Relaxed surfaces of Y3CuO (Cmcm)

Miller indices refer to the conventional cell with roughly a = 3.6 Å, b = 12.1 Å, c = 9.4 Å. A slab's termination, or an adsorbate's site, needn't be the most stable one. Unless it was free, the lattice is the bulk crystal's, which may come from another functional.

A (010) slab with H added as an adsorbate (16 Cu, 1 H, 16 O and 48 Y atoms), relaxed in RPBE with the first 42 atoms held:
81
Lattice="7.2987 0 0 0 19.0118 0 0 0 27.5283" pbc="T T F"
Y 0 11.882 6.574
Y 3.649 11.882 6.574
O 0 9.726 7.439
O 3.649 9.726 7.439
O 0 14.038 7.439
O 3.649 14.038 7.439
O 0 5.173 7.702
O 3.649 5.173 7.702
O 0 18.592 7.702
O 3.649 18.592 7.702
Y 0 7.31 8.036
Y 3.649 7.31 8.036
Y 0 16.455 8.036
Y 3.649 16.455 8.036
Y 1.825 0.466 8.574
Y 5.474 0.466 8.574
Y 1.825 4.287 8.574
Y 5.474 4.287 8.574
Y 1.825 10.159 8.782
Y 5.474 10.159 8.782
Y 1.825 13.605 8.782
Y 5.474 13.605 8.782
Cu 0 2.376 10.231
Cu 3.649 2.376 10.231
Cu 0 11.882 10.231
Cu 3.649 11.882 10.231
Cu 1.825 7.129 10.264
Cu 5.474 7.129 10.264
Cu 1.825 16.635 10.264
Cu 5.474 16.635 10.264
Y 0 5.347 11.728
Y 3.649 5.347 11.728
Y 0 8.911 11.728
Y 3.649 8.911 11.728
Y 0 14.853 11.728
Y 3.649 14.853 11.728
Y 0 18.417 11.728
Y 3.649 18.417 11.728
Y 1.825 2.376 12.514
Y 5.474 2.376 12.514
Y 1.825 11.882 12.514
Y 5.474 11.882 12.514
O 1.825 9.499 13.25
O 1.825 4.794 13.303
O 5.474 4.774 13.28
O 5.474 9.501 13.255
O 1.825 14.259 13.264
O 5.474 14.261 13.262
O 1.825 18.978 13.28
O 5.474 18.98 13.279
Y 5.474 7.141 14.113
Y 1.825 7.151 14.093
Y 1.825 16.627 14.111
Y 5.474 16.619 14.109
Y 3.653 0.542 14.903
Y 7.295 0.542 14.903
Y 3.65 4.216 14.925
Y 7.298 4.216 14.925
Y 0.002 10.108 14.886
Y 3.647 10.108 14.886
Y 0.002 13.651 14.892
Y 3.648 13.651 14.892
Cu 1.825 2.376 16.215
Cu 5.474 2.354 16.277
Cu 1.825 11.862 16.391
Cu 5.474 11.86 16.38
Cu 0.038 7.259 16.465
Cu 3.612 7.259 16.465
Cu 3.658 16.391 16.485
Cu 7.29 16.391 16.485
Y 1.825 9.092 17.696
Y 5.474 9.099 17.674
Y 1.825 14.563 17.731
Y 5.474 14.557 17.73
Y 5.474 5.483 17.758
Y 1.825 18.216 17.753
Y 5.474 18.237 17.771
Y 1.825 5.372 17.922
Y 0.06 2.402 18.394
Y 3.59 2.402 18.394
H 1.825 3.545 19.263

A (010) slab with H added as an adsorbate (16 Cu, 1 H, 16 O and 48 Y atoms), relaxed in RPBE with the first 42 atoms held:
81
Lattice="7.2987 0 0 0 19.0118 0 0 0 27.5283" pbc="T T F"
Y 0 2.376 6.58
Y 3.649 2.376 6.58
Y 1.825 5.472 7.233
Y 5.474 5.472 7.233
Y 1.825 18.293 7.233
Y 5.474 18.293 7.233
Y 1.825 9.132 7.324
Y 5.474 9.132 7.324
Y 1.825 14.632 7.324
Y 5.474 14.632 7.324
Cu 0 7.297 8.559
Cu 3.649 7.297 8.559
Cu 1.825 11.882 8.647
Cu 5.474 11.882 8.647
Cu 0 16.467 8.559
Cu 3.649 16.467 8.559
Cu 1.825 2.376 8.731
Cu 5.474 2.376 8.731
Y 0 0.594 10.146
Y 3.649 0.594 10.146
Y 0 4.159 10.146
Y 3.649 4.159 10.146
Y 0 10.1 10.146
Y 3.649 10.1 10.146
Y 0 13.664 10.146
Y 3.649 13.664 10.146
Y 1.825 7.129 10.932
Y 5.474 7.129 10.932
Y 1.825 16.635 10.932
Y 5.474 16.635 10.932
O 1.825 0 11.723
O 5.474 0 11.723
O 1.825 4.753 11.723
O 5.474 4.753 11.723
O 1.825 9.506 11.723
O 5.474 9.506 11.723
O 1.825 14.259 11.723
O 5.474 14.259 11.723
Y 1.825 2.376 12.514
Y 5.474 2.376 12.514
Y 1.825 11.882 12.514
Y 5.474 11.882 12.514
Y 0.001 5.346 13.345
Y 3.649 5.346 13.345
Y 0.001 8.892 13.262
Y 3.648 8.892 13.262
Y 0.001 14.872 13.262
Y 3.648 14.872 13.262
Y 0.001 18.418 13.345
Y 3.649 18.418 13.345
Cu 0.027 11.882 14.654
Cu 3.623 11.882 14.654
Cu 0.004 2.376 14.83
Cu 3.646 2.376 14.83
Cu 1.825 7.194 14.819
Cu 5.474 7.19 14.81
Cu 1.825 16.571 14.819
Cu 5.474 16.574 14.81
Y 5.474 10.162 16.146
Y 5.474 13.603 16.146
Y 1.825 10.16 16.235
Y 1.825 13.605 16.235
Y 1.825 0.463 16.494
Y 5.474 0.465 16.483
Y 1.825 4.289 16.494
Y 5.474 4.288 16.483
Y 3.651 7.326 17.027
Y 7.297 7.326 17.027
Y 3.651 16.438 17.027
Y 7.297 16.438 17.027
O 3.652 5.183 17.356
O 7.296 5.183 17.356
O 3.652 18.582 17.356
O 7.296 18.582 17.356
O 3.686 9.722 17.542
O 7.262 9.722 17.542
O 3.686 14.043 17.542
O 7.262 14.043 17.542
Y 3.736 11.882 18.429
Y 7.212 11.882 18.429
H 5.474 11.882 19.832

A (010) slab with H added as an adsorbate (16 Cu, 1 H, 16 O and 48 Y atoms), relaxed in RPBE with the first 42 atoms held:
81
Lattice="7.2987 0 0 0 19.0118 0 0 0 27.5283" pbc="T T F"
Y 0 2.376 6.58
Y 3.649 2.376 6.58
Y 1.825 5.472 7.233
Y 5.474 5.472 7.233
Y 1.825 18.293 7.233
Y 5.474 18.293 7.233
Y 1.825 9.132 7.324
Y 5.474 9.132 7.324
Y 1.825 14.632 7.324
Y 5.474 14.632 7.324
Cu 0 7.297 8.559
Cu 3.649 7.297 8.559
Cu 1.825 11.882 8.647
Cu 5.474 11.882 8.647
Cu 0 16.467 8.559
Cu 3.649 16.467 8.559
Cu 1.825 2.376 8.731
Cu 5.474 2.376 8.731
Y 0 0.594 10.146
Y 3.649 0.594 10.146
Y 0 4.159 10.146
Y 3.649 4.159 10.146
Y 0 10.1 10.146
Y 3.649 10.1 10.146
Y 0 13.664 10.146
Y 3.649 13.664 10.146
Y 1.825 7.129 10.932
Y 5.474 7.129 10.932
Y 1.825 16.635 10.932
Y 5.474 16.635 10.932
O 1.825 0 11.723
O 5.474 0 11.723
O 1.825 4.753 11.723
O 5.474 4.753 11.723
O 1.825 9.506 11.723
O 5.474 9.506 11.723
O 1.825 14.259 11.723
O 5.474 14.259 11.723
Y 1.825 2.376 12.514
Y 5.474 2.376 12.514
Y 1.825 11.882 12.514
Y 5.474 11.882 12.514
Y 0 5.342 13.348
Y 0 8.895 13.259
Y 3.649 8.885 13.259
Y 0 14.87 13.259
Y 3.649 14.88 13.259
Y 0 18.423 13.348
Y 3.649 5.337 13.351
Y 3.649 18.428 13.351
Cu 0 11.882 14.641
Cu 3.649 11.882 14.642
Cu 0 2.376 14.82
Cu 3.649 2.376 14.845
Cu 1.823 7.201 14.816
Cu 5.476 7.201 14.816
Cu 1.823 16.563 14.816
Cu 5.476 16.563 14.816
Y 1.825 10.165 16.176
Y 5.474 10.165 16.176
Y 1.825 13.6 16.176
Y 5.474 13.6 16.176
Y 1.825 0.48 16.511
Y 5.474 0.48 16.511
Y 1.825 4.273 16.511
Y 5.474 4.273 16.511
H 0 2.376 16.563
Y 0 7.321 17.018
Y 3.649 7.332 17.017
Y 0 16.444 17.018
Y 3.649 16.433 17.017
O 3.649 5.187 17.344
O 3.649 18.577 17.344
O 0 5.184 17.366
O 0 18.58 17.366
O 0 9.749 17.535
O 3.649 9.747 17.538
O 0 14.016 17.535
O 3.649 14.018 17.538
Y 0 11.882 18.405
Y 3.649 11.882 18.407

A (010) slab (16 Cu, 16 O and 48 Y atoms), relaxed in RPBE with the first 42 atoms held:
80
Lattice="7.2987 0 0 0 19.0118 0 0 0 27.5283" pbc="T T F"
Y 0 11.882 6.574
Y 3.649 11.882 6.574
O 0 9.726 7.439
O 3.649 9.726 7.439
O 0 14.038 7.439
O 3.649 14.038 7.439
O 0 5.173 7.702
O 3.649 5.173 7.702
O 0 18.592 7.702
O 3.649 18.592 7.702
Y 0 7.31 8.036
Y 3.649 7.31 8.036
Y 0 16.455 8.036
Y 3.649 16.455 8.036
Y 1.825 0.466 8.574
Y 5.474 0.466 8.574
Y 1.825 4.287 8.574
Y 5.474 4.287 8.574
Y 1.825 10.159 8.782
Y 5.474 10.159 8.782
Y 1.825 13.605 8.782
Y 5.474 13.605 8.782
Cu 0 2.376 10.231
Cu 3.649 2.376 10.231
Cu 0 11.882 10.231
Cu 3.649 11.882 10.231
Cu 1.825 7.129 10.264
Cu 5.474 7.129 10.264
Cu 1.825 16.635 10.264
Cu 5.474 16.635 10.264
Y 0 5.347 11.728
Y 3.649 5.347 11.728
Y 0 8.911 11.728
Y 3.649 8.911 11.728
Y 0 14.853 11.728
Y 3.649 14.853 11.728
Y 0 18.417 11.728
Y 3.649 18.417 11.728
Y 1.825 2.376 12.514
Y 5.474 2.376 12.514
Y 1.825 11.882 12.514
Y 5.474 11.882 12.514
O 1.825 4.784 13.292
O 5.474 4.784 13.288
O 1.825 9.501 13.251
O 5.474 9.5 13.253
O 1.825 14.26 13.262
O 5.474 14.26 13.261
O 1.825 18.979 13.291
O 5.474 18.977 13.289
Y 1.825 7.145 14.109
Y 5.474 7.145 14.11
Y 1.825 16.621 14.108
Y 5.474 16.625 14.105
Y 0.002 0.536 14.912
Y 3.648 0.536 14.912
Y 3.651 4.21 14.91
Y 7.297 4.21 14.91
Y 0 10.113 14.884
Y 3.65 10.113 14.884
Y 0 13.649 14.89
Y 3.65 13.649 14.89
Cu 1.825 2.378 16.265
Cu 5.474 2.368 16.258
Cu 1.825 11.863 16.382
Cu 5.474 11.867 16.379
Cu 0.002 7.257 16.472
Cu 3.647 7.257 16.472
Cu 3.652 16.419 16.471
Cu 7.296 16.419 16.471
Y 1.825 9.102 17.683
Y 5.474 9.101 17.686
Y 1.825 14.584 17.712
Y 5.474 14.589 17.722
Y 1.825 5.442 17.816
Y 5.474 5.45 17.817
Y 1.825 18.24 17.789
Y 5.474 18.242 17.799
Y 3.651 2.337 18.404
Y 7.297 2.337 18.404

A (010) slab with CH3 added as an adsorbate (1 C, 16 Cu, 3 H, 16 O and 48 Y atoms), relaxed in RPBE with the first 42 atoms held:
84
Lattice="7.2987 0 0 0 19.0118 0 0 0 27.5283" pbc="T T F"
Y 0 2.376 6.58
Y 3.649 2.376 6.58
Y 1.825 5.472 7.233
Y 5.474 5.472 7.233
Y 1.825 18.293 7.233
Y 5.474 18.293 7.233
Y 1.825 9.132 7.324
Y 5.474 9.132 7.324
Y 1.825 14.632 7.324
Y 5.474 14.632 7.324
Cu 0 7.297 8.559
Cu 3.649 7.297 8.559
Cu 1.825 11.882 8.647
Cu 5.474 11.882 8.647
Cu 0 16.467 8.559
Cu 3.649 16.467 8.559
Cu 1.825 2.376 8.731
Cu 5.474 2.376 8.731
Y 0 0.594 10.146
Y 3.649 0.594 10.146
Y 0 4.159 10.146
Y 3.649 4.159 10.146
Y 0 10.1 10.146
Y 3.649 10.1 10.146
Y 0 13.664 10.146
Y 3.649 13.664 10.146
Y 1.825 7.129 10.932
Y 5.474 7.129 10.932
Y 1.825 16.635 10.932
Y 5.474 16.635 10.932
O 1.825 0 11.723
O 5.474 0 11.723
O 1.825 4.753 11.723
O 5.474 4.753 11.723
O 1.825 9.506 11.723
O 5.474 9.506 11.723
O 1.825 14.259 11.723
O 5.474 14.259 11.723
Y 1.825 2.376 12.514
Y 5.474 2.376 12.514
Y 1.825 11.882 12.514
Y 5.474 11.882 12.514
Y 0 5.347 13.347
Y 3.649 5.348 13.347
Y 3.651 8.893 13.262
Y 7.297 8.893 13.261
Y 3.651 14.872 13.262
Y 7.297 14.873 13.262
Y -0.001 18.416 13.347
Y 3.649 18.416 13.347
Cu 3.677 11.883 14.652
Cu 7.27 11.883 14.653
Cu 3.652 2.374 14.833
Cu 7.295 2.374 14.832
Cu 1.824 7.197 14.81
Cu 5.474 7.197 14.819
Cu 1.824 16.567 14.812
Cu 5.473 16.567 14.821
Y 1.823 10.162 16.142
Y 1.823 13.603 16.143
Y 5.474 10.16 16.24
Y 5.473 13.604 16.241
Y 1.824 0.458 16.492
Y 5.473 0.458 16.498
Y 1.825 4.29 16.492
Y 5.474 4.291 16.498
Y 0.002 7.331 17.025
Y 3.647 7.331 17.024
Y 0.001 16.432 17.028
Y 3.646 16.432 17.028
O 0.001 5.187 17.356
O 3.648 5.188 17.356
O 0 18.576 17.359
O 3.647 18.575 17.358
O 0.038 9.725 17.54
O 3.611 9.729 17.54
O 0.037 14.036 17.544
O 3.61 14.032 17.545
Y 0.096 11.882 18.442
Y 3.55 11.882 18.442
C 1.79 11.866 20.4
H 1.223 10.992 20.789
H 1.277 12.766 20.804
H 2.73 11.828 20.994

A (010) slab with CH3 added as an adsorbate (1 C, 16 Cu, 3 H, 16 O and 48 Y atoms), relaxed in RPBE with the first 42 atoms held:
84
Lattice="7.2987 0 0 0 19.0118 0 0 0 27.5283" pbc="T T F"
Y 0 11.882 6.574
Y 3.649 11.882 6.574
O 0 9.726 7.439
O 3.649 9.726 7.439
O 0 14.038 7.439
O 3.649 14.038 7.439
O 0 5.173 7.702
O 3.649 5.173 7.702
O 0 18.592 7.702
O 3.649 18.592 7.702
Y 0 7.31 8.036
Y 3.649 7.31 8.036
Y 0 16.455 8.036
Y 3.649 16.455 8.036
Y 1.825 0.466 8.574
Y 5.474 0.466 8.574
Y 1.825 4.287 8.574
Y 5.474 4.287 8.574
Y 1.825 10.159 8.782
Y 5.474 10.159 8.782
Y 1.825 13.605 8.782
Y 5.474 13.605 8.782
Cu 0 2.376 10.231
Cu 3.649 2.376 10.231
Cu 0 11.882 10.231
Cu 3.649 11.882 10.231
Cu 1.825 7.129 10.264
Cu 5.474 7.129 10.264
Cu 1.825 16.635 10.264
Cu 5.474 16.635 10.264
Y 0 5.347 11.728
Y 3.649 5.347 11.728
Y 0 8.911 11.728
Y 3.649 8.911 11.728
Y 0 14.853 11.728
Y 3.649 14.853 11.728
Y 0 18.417 11.728
Y 3.649 18.417 11.728
Y 1.825 2.376 12.514
Y 5.474 2.376 12.514
Y 1.825 11.882 12.514
Y 5.474 11.882 12.514
O 1.831 14.274 13.237
O 5.467 14.274 13.237
O 1.822 4.781 13.279
O 5.478 4.781 13.279
O 1.828 9.517 13.292
O 5.471 9.519 13.29
O 1.824 18.991 13.294
O 5.475 18.991 13.294
Y 1.836 7.123 14.115
Y 5.465 7.123 14.112
Y 1.824 16.606 14.105
Y 5.474 16.606 14.105
Y 0 0.543 14.89
Y 3.649 0.535 14.883
Y 0 4.197 14.931
Y 3.65 4.186 14.918
Y 0.001 10.117 14.884
Y 3.653 10.125 14.915
Y 3.649 13.647 14.872
Y 0 13.66 14.872
Cu 1.842 2.346 16.299
Cu 5.457 2.345 16.298
Cu 1.799 11.979 16.385
Cu 5.499 11.975 16.386
Cu 0 7.531 16.479
Cu 3.655 7.606 16.531
Cu 0.001 16.737 16.472
Cu 3.648 16.743 16.47
Y 1.823 14.874 17.596
Y 5.476 14.874 17.594
Y 1.838 5.712 17.696
Y 5.465 5.713 17.701
Y 1.701 9.413 17.927
Y 5.606 9.419 17.925
Y 1.825 18.544 17.89
Y 5.473 18.545 17.888
Y 0.001 2.636 18.414
Y 3.649 2.64 18.455
C 0.072 9.825 19.792
H 0.537 10.82 19.962
H 0.695 9.082 20.341
H 6.446 9.863 20.407

A (010) slab with Cu2Y6 beyond the crystal's formula (8 Cu, 6 O and 24 Y atoms, net moment 8.5 μB), relaxed in r2SCAN:
38
Lattice="7.188 0 0 0 9.4065 0 0 0 27.3578" pbc="T T F"
O 0 8.901 8.112
Y 0 6.814 8.587
Y 3.594 6.691 8.752
Y 1.728 0.385 9.008
Y 5.46 0.385 9.008
Y 1.809 3.817 9.353
Y 5.379 3.817 9.353
Cu 0 2.083 10.639
Cu 3.594 2.095 10.66
Cu 1.771 7.066 10.744
Cu 5.417 7.066 10.744
Y 0 5.245 12.063
Y 3.594 5.239 12.084
Y 0 8.862 12.112
Y 3.594 8.862 12.079
Y 1.795 2.369 12.951
Y 5.393 2.369 12.951
O 1.802 0 13.679
O 5.386 0 13.679
O 1.79 4.703 13.679
O 5.398 4.703 13.679
Y 1.795 7.037 14.407
Y 5.393 7.037 14.407
Y 0 0.545 15.246
Y 3.594 0.545 15.278
Y 0 4.161 15.295
Y 3.594 4.168 15.273
Cu 1.771 2.34 16.614
Cu 5.417 2.34 16.614
Cu 0 7.323 16.719
Cu 3.594 7.312 16.698
Y 1.809 5.589 18.004
Y 5.379 5.589 18.004
Y 1.728 9.021 18.35
Y 5.46 9.021 18.35
Y 3.594 2.716 18.606
Y 0 2.592 18.771
O 0 0.506 19.245

A (010) slab (8 Cu, 8 O and 24 Y atoms, net moment 3.2 μB), relaxed in r2SCAN:
40
Lattice="7.188 0 0 0 9.4065 0 0 0 27.3578" pbc="T T F"
O 0 4.889 8.121
O 0 9.221 8.121
Y 0 7.055 8.409
Y 3.594 7.055 8.992
Y 1.711 0.627 9.104
Y 5.477 0.627 9.104
Y 1.711 4.076 9.104
Y 5.477 4.076 9.104
Cu 0 2.352 10.649
Cu 3.594 2.352 10.666
Cu 1.612 7.055 10.774
Cu 5.576 7.055 10.774
Y 0 5.221 12.132
Y 3.594 5.247 12.078
Y 0 8.889 12.132
Y 3.594 8.863 12.078
Y 1.794 2.352 12.941
Y 5.394 2.352 12.941
O 1.815 0 13.679
O 5.373 0 13.679
O 1.815 4.703 13.679
O 5.373 4.703 13.679
Y 1.794 7.055 14.417
Y 5.394 7.055 14.417
Y 0 0.517 15.226
Y 0 4.186 15.226
Y 3.594 0.543 15.28
Y 3.594 4.16 15.28
Cu 1.612 2.352 16.583
Cu 5.576 2.352 16.583
Cu 0 7.055 16.709
Cu 3.594 7.055 16.691
Y 1.711 5.33 18.254
Y 5.477 5.33 18.254
Y 1.711 8.779 18.254
Y 5.477 8.779 18.254
Y 3.594 2.352 18.366
Y 0 2.352 18.949
O 0 0.186 19.237
O 0 4.517 19.237

A (010) slab with O2 beyond the crystal's formula (8 Cu, 10 O and 24 Y atoms, net moment 0.6 μB), relaxed in r2SCAN:
42
Lattice="3.594 0 0 0 18.8129 0 0 0 27.3578" pbc="T T F"
O 0 14.504 8.074
O 0 5.123 8.193
O 0 18.665 8.257
Y 0 7.192 8.635
Y 1.797 13.587 8.837
Y 0 16.561 8.777
Y 1.797 4.25 9.041
Y 1.797 0.74 9.065
Y 1.797 10.182 9.34
Cu 0 11.86 10.654
Cu 0 2.485 10.775
Cu 1.797 7.07 10.765
Cu 1.797 16.469 10.813
Y 0 14.618 12.038
Y 0 5.281 12.132
Y 0 8.846 12.112
Y 0 18.288 12.085
Y 1.797 11.737 12.914
Y 1.797 2.365 12.97
O 1.797 14.082 13.619
O 1.797 0 13.679
O 1.797 4.731 13.738
O 1.797 9.406 13.679
Y 1.797 7.076 14.444
Y 1.797 16.448 14.388
Y 0 9.967 15.246
Y 0 13.532 15.226
Y 0 0.525 15.273
Y 0 4.195 15.32
Cu 1.797 2.344 16.545
Cu 1.797 11.743 16.593
Cu 0 16.328 16.583
Cu 0 6.953 16.704
Y 1.797 8.631 18.018
Y 1.797 14.563 18.317
Y 1.797 18.073 18.293
Y 1.797 5.226 18.521
Y 0 2.252 18.58
Y 0 11.621 18.723
O 0 0.148 19.101
O 0 13.69 19.165
O 0 4.309 19.284

A (010) slab with Y2O4 beyond the crystal's formula (8 Cu, 12 O and 26 Y atoms, net moment 4.8 μB), relaxed in r2SCAN:
46
Lattice="3.594 0 0 0 18.8129 0 0 0 28.9566" pbc="T T F"
Y 0 11.938 7.945
O 0 5.26 8.709
O 0 9.799 8.73
O 0 13.971 8.928
O 0 18.389 9.032
Y 0 7.382 9.126
Y 0 16.273 9.424
Y 1.797 4.333 9.509
Y 1.797 0.521 9.825
Y 1.797 10.133 10.079
Y 1.797 13.499 10.304
Cu 0 2.531 11.235
Cu 1.797 7.248 11.322
Cu 1.797 16.291 11.604
Cu 0 11.765 11.748
Y 0 5.345 12.586
Y 0 8.884 12.922
Y 0 18.123 12.953
Y 0 14.709 13.243
Y 1.797 2.321 13.414
Y 1.797 11.798 13.899
O 1.797 4.693 14.174
O 1.797 0 14.478
O 1.797 9.406 14.478
O 1.797 14.12 14.783
Y 1.797 7.014 15.058
Y 1.797 16.492 15.542
Y 0 4.104 15.714
Y 0 0.69 16.004
Y 0 9.929 16.035
Y 0 13.468 16.37
Cu 0 7.048 17.209
Cu 1.797 2.522 17.353
Cu 1.797 11.565 17.635
Cu 0 16.282 17.722
Y 1.797 5.313 18.653
Y 1.797 8.68 18.878
Y 1.797 18.292 19.132
Y 1.797 14.48 19.447
Y 0 2.54 19.533
Y 0 11.431 19.83
O 0 0.424 19.924
O 0 4.842 20.028
O 0 9.014 20.227
O 0 13.553 20.248
Y 0 6.875 21.011

A (010) slab with Cu2Y6 beyond the crystal's formula (4 Cu, 2 O and 12 Y atoms, net moment 5.2 μB), relaxed in r2SCAN:
18
Lattice="3.594 0 0 0 9.4065 0 0 0 25.759" pbc="T T F"
Y 0 7.055 7.876
Y 1.797 0.63 8.446
Y 1.797 4.074 8.446
Cu 0 2.352 9.835
Cu 1.797 7.055 9.979
Y 0 5.234 11.298
Y 0 8.875 11.298
Y 1.797 2.352 12.131
O 1.797 0 12.879
O 1.797 4.703 12.879
Y 1.797 7.055 13.628
Y 0 0.531 14.461
Y 0 4.172 14.461
Cu 1.797 2.352 15.78
Cu 0 7.055 15.924
Y 1.797 5.333 17.313
Y 1.797 8.777 17.313
Y 0 2.352 17.883

A (010) slab with Y8 beyond the crystal's formula (8 Cu, 8 O and 32 Y atoms, net moment 3.5 μB), relaxed in r2SCAN:
48
Lattice="3.594 0 0 0 18.8129 0 0 0 30.4624" pbc="T T F"
Y 0 14.714 7.655
Y 0 18.232 7.674
Y 1.797 11.914 8.325
Y 1.797 2.223 8.354
O 1.797 14.18 9.178
O 1.797 18.745 9.191
Y 1.797 7.042 9.954
Y 1.797 16.456 9.995
Y 0 0.556 10.737
Y 0 13.532 10.723
Y 0 4.014 10.844
Y 0 10.067 10.804
Cu 1.797 2.287 12.206
Cu 0 7.058 12.158
Cu 1.797 11.785 12.175
Cu 0 16.459 12.257
Y 1.797 5.304 13.671
Y 1.797 8.821 13.656
Y 1.797 14.673 13.654
Y 1.797 18.24 13.667
Y 0 2.374 14.476
Y 0 11.736 14.451
O 0 0 15.231
O 0 9.406 15.231
O 0 14.082 15.211
O 0 4.731 15.252
Y 0 7.077 16.012
Y 0 16.439 15.987
Y 1.797 0.573 16.795
Y 1.797 4.14 16.808
Y 1.797 9.991 16.806
Y 1.797 13.509 16.791
Cu 0 2.354 18.205
Cu 1.797 7.028 18.287
Cu 0 11.755 18.304
Cu 1.797 16.526 18.256
Y 0 14.799 19.619
Y 0 5.281 19.739
Y 0 8.746 19.659
Y 0 18.257 19.726
Y 1.797 2.357 20.468
Y 1.797 11.771 20.509
O 1.797 0.068 21.271
O 1.797 4.633 21.284
Y 1.797 6.899 22.138
Y 1.797 16.59 22.108
Y 0 0.58 22.789
Y 0 4.099 22.807

A (010) slab with Cu4Y10 beyond the crystal's formula (8 Cu, 4 O and 22 Y atoms, net moment 6 μB), relaxed in r2SCAN:
34
Lattice="3.594 0 0 0 18.8129 0 0 0 25.759" pbc="T T F"
Y 0 16.54 7.957
Y 1.797 13.256 8.352
Y 1.797 0.882 8.499
Y 1.797 9.608 8.481
Y 1.797 4.451 8.601
Cu 0 11.438 9.621
Cu 0 2.674 9.855
Cu 1.797 7.025 9.937
Cu 1.797 16.526 10.026
Y 0 14.594 11.148
Y 0 18.357 11.273
Y 0 8.752 11.362
Y 0 5.311 11.47
Y 1.797 11.709 11.917
Y 1.797 2.394 12.224
O 1.797 14.052 12.725
O 1.797 0 12.879
O 1.797 9.406 12.879
O 1.797 4.761 13.034
Y 1.797 16.419 13.535
Y 1.797 7.103 13.842
Y 0 13.502 14.289
Y 0 10.061 14.397
Y 0 0.456 14.486
Y 0 4.219 14.611
Cu 1.797 2.287 15.733
Cu 1.797 11.788 15.822
Cu 0 16.139 15.904
Cu 0 7.375 16.138
Y 1.797 14.362 17.158
Y 1.797 9.205 17.278
Y 1.797 17.931 17.26
Y 1.797 5.557 17.407
Y 0 2.273 17.802

A (010) slab with Y6 beyond the crystal's formula (4 Cu, 4 O and 18 Y atoms, net moment 4.3 μB), relaxed in r2SCAN:
26
Lattice="3.594 0 0 0 9.4065 0 0 0 30.4624" pbc="T T F"
Y 0 8.809 7.485
Y 0 5.298 7.658
Y 1.797 2.459 8.242
O 1.797 4.792 9.143
Y 1.797 7.058 9.993
Y 0 4.132 10.707
Y 0 0.691 10.772
Cu 1.797 2.397 12.193
Cu 0 7.046 12.259
Y 1.797 5.279 13.657
Y 1.797 8.839 13.661
Y 0 2.356 14.47
O 0 0 15.231
O 0 4.703 15.231
Y 0 7.051 15.992
Y 1.797 0.567 16.801
Y 1.797 4.128 16.806
Cu 0 2.36 18.204
Cu 1.797 7.009 18.269
Y 0 8.716 19.691
Y 0 5.274 19.756
Y 1.797 2.349 20.469
O 1.797 4.615 21.319
Y 1.797 6.948 22.221
Y 0 4.108 22.805
Y 0 0.597 22.977

A (010) slab with Y12O2 beyond the crystal's formula (4 Cu, 6 O and 24 Y atoms, net moment 8.5 μB), relaxed in r2SCAN:
34
Lattice="3.594 0 0 0 18.8129 0 0 0 24.4335" pbc="T T F"
Y 0 18.193 7.487
Y 0 5.373 7.697
Y 0 8.857 7.72
Y 0 14.622 7.676
Y 1.797 2.492 8.244
Y 1.797 11.75 8.368
O 1.797 4.837 9.187
O 1.797 9.36 9.222
O 1.797 14.138 9.158
Y 1.797 7.1 10.024
Y 1.797 16.42 9.982
Y 0 4.148 10.728
Y 0 13.503 10.747
Y 0 0.669 10.751
Y 0 10.027 10.778
Cu 1.797 2.39 12.145
Cu 1.797 11.787 12.18
Cu 0 7.016 12.289
Cu 0 16.433 12.253
Y 1.797 5.259 13.706
Y 1.797 8.738 13.682
Y 1.797 14.717 13.686
Y 1.797 18.192 13.656
Y 0 2.306 14.409
Y 0 11.799 14.452
O 0 0.047 15.212
O 0 4.569 15.246
O 0 14.081 15.275
Y 0 16.469 16.066
Y 0 6.915 16.189
Y 1.797 0.549 16.714
Y 1.797 4.033 16.737
Y 1.797 13.598 16.757
Y 1.797 10.027 16.947

A (010) slab with Y12O2 beyond the crystal's formula (4 Cu, 6 O and 24 Y atoms, net moment 7.6 μB), relaxed in r2SCAN:
34
Lattice="7.188 0 0 0 9.4065 0 0 0 24.4335" pbc="T T F"
Y 3.671 8.831 7.62
Y 7.122 8.835 7.631
Y 3.602 5.307 7.678
Y 7.18 5.306 7.68
Y 5.396 2.4 8.336
Y 1.795 2.467 8.275
O 1.796 4.787 9.169
O 5.391 4.784 9.169
O 5.394 9.37 9.166
Y 1.798 7.041 10.013
Y 5.391 7.093 9.99
Y 3.599 4.137 10.731
Y 7.182 4.131 10.737
Y 3.63 0.654 10.758
Y 7.148 0.66 10.786
Cu 1.815 2.378 12.161
Cu 5.372 2.418 12.163
Cu 3.613 6.989 12.27
Cu 7.17 7.029 12.272
Y 1.837 8.746 13.647
Y 1.803 5.276 13.697
Y 5.386 5.27 13.702
Y 5.355 8.752 13.675
Y 3.594 2.313 14.444
Y 7.187 2.365 14.421
O 3.591 0.036 15.267
O 0.001 4.62 15.265
O 3.594 4.622 15.264
Y 3.589 7.007 16.097
Y 0.002 6.939 16.158
Y 1.863 0.571 16.803
Y 5.314 0.576 16.814
Y 1.804 4.1 16.754
Y 5.383 4.1 16.756
